Relaxed surfaces of AlInGa2O6 (Pna21)

Miller indices refer to the conventional cell with roughly a = 5.1 Å, b = 8.8 Å, c = 9.4 Å. A slab's termination, or an adsorbate's site, needn't be the most stable one. Unless it was free, the lattice is the bulk crystal's, which may come from another functional.

A (010) slab (8 Al, 16 Ga, 8 In and 48 O atoms), relaxed in r2SCAN+rVV10:
80
Lattice="5.1485 0 0 0 9.4069 0 0 0 32.0108" pbc="T T F"
O 4.96 8.849 6.69
O 2.578 0.953 7.392
Al 1.02 0.199 7.649
In 3.636 8.353 8.066
O 1.676 8.153 8.493
Ga 3.441 1.939 8.636
O 3.135 3.749 8.625
O 0.104 1.399 8.714
O 0.062 5.663 8.874
Ga 1.57 4.62 9.021
O 4.24 8.336 10.082
O 2.71 1.236 10.248
Ga 4.153 4.767 10.212
In 0.921 7.314 10.241
O 2.425 5.726 10.3
Ga 0.954 1.742 10.371
O 0.715 3.581 10.359
Al 3.483 9.326 11.413
O 3.258 3.779 11.533
O 0.091 5.785 11.642
O 5.059 1.031 11.703
O 1.898 8.472 11.659
Al 1.705 4.685 11.89
In 4.228 2.648 12.92
O 4.365 8.289 12.945
O 0.967 3.507 13.016
Ga 4.211 6.417 13.045
Ga 0.969 9.288 13.037
O 2.762 0.988 13.138
O 2.456 5.881 13.12
O 0.204 0.971 14.468
Ga 3.53 9.315 14.531
O 5.012 5.873 14.643
O 1.793 8.285 14.602
In 1.655 2.628 14.744
O 3.555 3.459 14.703
Ga 1.619 6.414 14.692
O 4.466 8.443 15.85
O 2.495 1.014 15.939
Al 4.258 4.614 15.885
O 2.653 5.718 16.071
Al 0.891 9.318 16.126
O 0.682 3.74 16.161
Ga 3.53 1.71 17.318
In 3.494 7.331 17.266
O 1.594 8.162 17.307
O 0.136 1.17 17.368
O 3.356 3.582 17.409
Ga 1.618 4.612 17.48
O 4.944 5.674 17.542
O 2.693 1.178 18.891
O 2.387 5.691 18.872
Ga 0.937 1.714 18.966
Ga 4.18 4.585 18.974
O 4.182 8.21 18.995
O 0.783 3.585 19.066
In 0.921 7.352 19.091
Al 3.444 9.389 20.121
O 0.089 5.734 20.308
O 5.058 1.082 20.369
O 3.251 3.768 20.352
O 1.891 8.483 20.477
Al 1.665 4.623 20.598
Ga 4.194 6.446 21.64
O 2.724 1.023 21.711
O 4.434 8.284 21.652
Ga 0.996 0.063 21.799
In 4.227 2.611 21.77
O 2.438 5.939 21.763
O 0.908 3.633 21.929
Ga 3.579 9.323 22.99
O 5.087 0.959 23.136
O 5.044 6.102 23.297
Ga 1.708 6.643 23.375
O 2.014 8.452 23.385
O 3.472 3.45 23.518
In 1.513 3.65 23.945
Al 4.129 4.903 24.362
O 2.571 5.656 24.619
O 0.189 4.146 25.32

A (001) slab (8 Al, 16 Ga, 8 In and 48 O atoms), relaxed in r2SCAN+rVV10 with the first 40 atoms held:
80
Lattice="5.1485 0 0 0 8.7193 0 0 0 32.225" pbc="T T F"
Ga 3.526 1.365 11.873
Ga 0.952 2.995 11.873
O 0.138 1.399 12.404
O 2.712 2.961 12.404
O 5.072 4.396 12.55
O 2.498 8.683 12.55
O 2.784 5.873 12.589
O 0.21 7.206 12.589
Al 0.894 0.154 13.654
Al 3.468 4.206 13.654
Ga 0.947 5.795 13.679
Ga 3.522 7.284 13.679
O 1.898 4.476 14.526
O 4.472 8.603 14.526
O 4.368 5.73 14.698
O 1.794 7.349 14.698
O 1.6 1.339 14.794
O 4.174 3.02 14.794
In 3.478 1.273 15.648
In 0.904 3.086 15.648
Ga 4.196 5.725 16.577
Ga 1.622 7.354 16.577
O 2.436 5.758 17.107
O 5.01 7.321 17.107
O 2.651 0.037 17.253
O 4.938 1.514 17.292
O 2.364 2.846 17.292
O 0.076 4.323 17.253
Ga 1.627 1.435 18.383
Ga 4.201 2.925 18.383
Al 1.681 4.514 18.358
Al 4.255 8.565 18.358
O 0.677 0.116 19.23
O 3.251 4.243 19.23
O 3.354 1.37 19.401
O 0.78 2.99 19.401
O 0.974 5.699 19.498
O 3.548 7.38 19.498
In 4.244 5.633 20.352
In 1.67 7.446 20.352
O 2.209 5.757 7.619
O 4.783 7.322 7.619
O 2.524 0.061 7.848
O 5.098 4.298 7.848
O 4.915 1.424 7.998
O 2.34 2.935 7.998
Ga 3.987 5.711 7.955
Ga 1.413 7.368 7.955
Ga 1.518 1.45 8.758
Ga 4.092 2.91 8.758
Al 1.533 4.392 8.841
Al 4.107 8.687 8.841
O 3.249 4.44 9.668
O 0.675 8.639 9.668
O 3.29 1.325 10.042
O 0.716 3.034 10.042
O 0.92 5.783 9.958
O 3.495 7.296 9.958
In 4.268 5.622 10.968
In 1.694 7.457 10.968
Ga 3.481 1.387 21.249
Ga 0.907 2.973 21.249
O 0.046 1.425 21.931
O 2.62 2.934 21.931
O 2.731 5.834 21.934
O 0.157 7.245 21.934
O 2.441 0.067 21.985
O 5.015 4.293 21.985
Al 0.817 0.046 23.034
Al 3.391 4.313 23.034
Ga 0.844 5.961 23.206
Ga 3.418 7.118 23.206
O 1.868 4.644 24.021
O 4.331 5.635 24.004
O 1.757 7.444 24.004
O 4.442 8.434 24.021
O 1.257 1.324 24.41
O 3.832 3.036 24.41
In 3.225 1.11 24.637
In 0.65 3.25 24.637

A (010) slab (12 Al, 24 Ga, 12 In and 72 O atoms), relaxed in r2SCAN+rVV10 with the first 46 atoms held:
120
Lattice="5.1485 0 0 0 9.4069 0 0 0 40.7301" pbc="T T F"
Al 4.255 4.696 15.851
O 4.472 8.528 15.889
O 2.498 1.097 15.969
O 2.651 5.801 16.042
O 0.677 3.824 16.122
Al 0.894 9.4 16.159
In 3.478 7.406 17.279
O 1.6 8.26 17.345
O 0.138 1.243 17.404
Ga 3.526 1.774 17.37
O 3.354 3.653 17.375
Ga 1.627 4.671 17.441
O 4.938 5.762 17.519
Ga 4.201 4.671 18.93
O 2.364 5.762 18.851
O 2.712 1.243 18.966
Ga 0.952 1.774 19
O 0.78 3.653 18.995
O 4.174 8.26 19.026
In 0.904 7.406 19.092
O 3.251 3.824 20.249
Al 3.468 9.4 20.211
O 0.076 5.801 20.328
O 5.072 1.097 20.402
Al 1.681 4.696 20.519
O 1.898 8.528 20.481
In 4.244 2.702 21.638
O 0.974 3.556 21.705
Ga 4.196 6.477 21.73
O 4.368 8.356 21.735
O 2.436 5.947 21.764
Ga 0.947 9.375 21.8
O 2.784 1.059 21.879
O 0.21 1.059 23.211
O 5.01 5.947 23.326
Ga 3.522 9.375 23.29
O 3.548 3.556 23.385
Ga 1.622 6.477 23.36
O 1.794 8.356 23.355
In 1.67 2.702 23.451
Al 4.255 4.696 24.571
O 4.472 8.528 24.609
O 2.498 1.097 24.688
O 0.677 3.824 24.841
O 2.651 5.801 24.761
Al 0.894 9.4 24.879
O 4.961 8.922 6.695
O 2.58 1.024 7.4
Al 1.021 0.272 7.653
In 3.638 8.425 8.072
O 1.678 8.226 8.497
Ga 3.442 2.012 8.643
O 3.134 3.821 8.619
O 0.105 1.469 8.721
O 0.062 5.739 8.867
Ga 1.569 4.694 9.012
O 4.242 8.407 10.09
Ga 4.152 4.844 10.201
In 0.927 7.391 10.247
O 2.713 1.309 10.257
O 2.424 5.802 10.288
Ga 0.957 1.816 10.377
O 0.716 3.655 10.352
Al 3.488 9.398 11.422
O 3.258 3.854 11.52
O 0.087 5.86 11.632
O 5.061 1.104 11.709
O 1.9 8.549 11.671
Al 1.703 4.755 11.879
In 4.229 2.727 12.908
O 0.971 3.575 13.005
Ga 4.204 6.498 13.03
O 4.367 8.369 12.955
O 2.449 5.964 13.099
Ga 0.974 9.364 13.054
O 2.761 1.066 13.162
O 0.204 1.043 14.485
O 5.007 5.962 14.625
O 1.799 8.365 14.62
Ga 3.54 9.396 14.557
In 1.664 2.691 14.735
O 3.546 3.553 14.67
Ga 1.614 6.495 14.671
In 3.484 7.395 25.996
O 0.141 1.259 26.105
Ga 3.534 1.791 26.059
O 3.349 3.662 26.111
O 1.603 8.257 26.06
Ga 1.608 4.693 26.173
O 4.944 5.746 26.245
O 2.7 1.261 27.631
O 2.387 5.77 27.568
Ga 0.944 1.795 27.7
Ga 4.174 4.661 27.676
O 4.178 8.278 27.726
O 0.782 3.666 27.775
In 0.919 7.43 27.822
Al 3.446 0.052 28.851
O 0.087 5.807 29.021
O 5.061 1.157 29.098
O 3.248 3.846 29.06
O 1.891 8.557 29.21
Al 1.66 4.694 29.309
O 2.724 1.098 30.442
Ga 4.192 6.52 30.353
O 4.432 8.359 30.378
Ga 0.997 0.141 30.529
In 4.221 2.688 30.483
O 2.435 6.013 30.473
O 0.907 3.703 30.64
Ga 3.58 9.398 31.718
O 5.087 1.035 31.863
O 5.043 6.172 32.009
Ga 1.706 6.715 32.087
O 2.014 8.524 32.111
O 3.47 3.523 32.233
In 1.51 3.721 32.658
Al 4.127 4.975 33.077
O 2.568 5.728 33.33
O 0.188 4.219 34.035
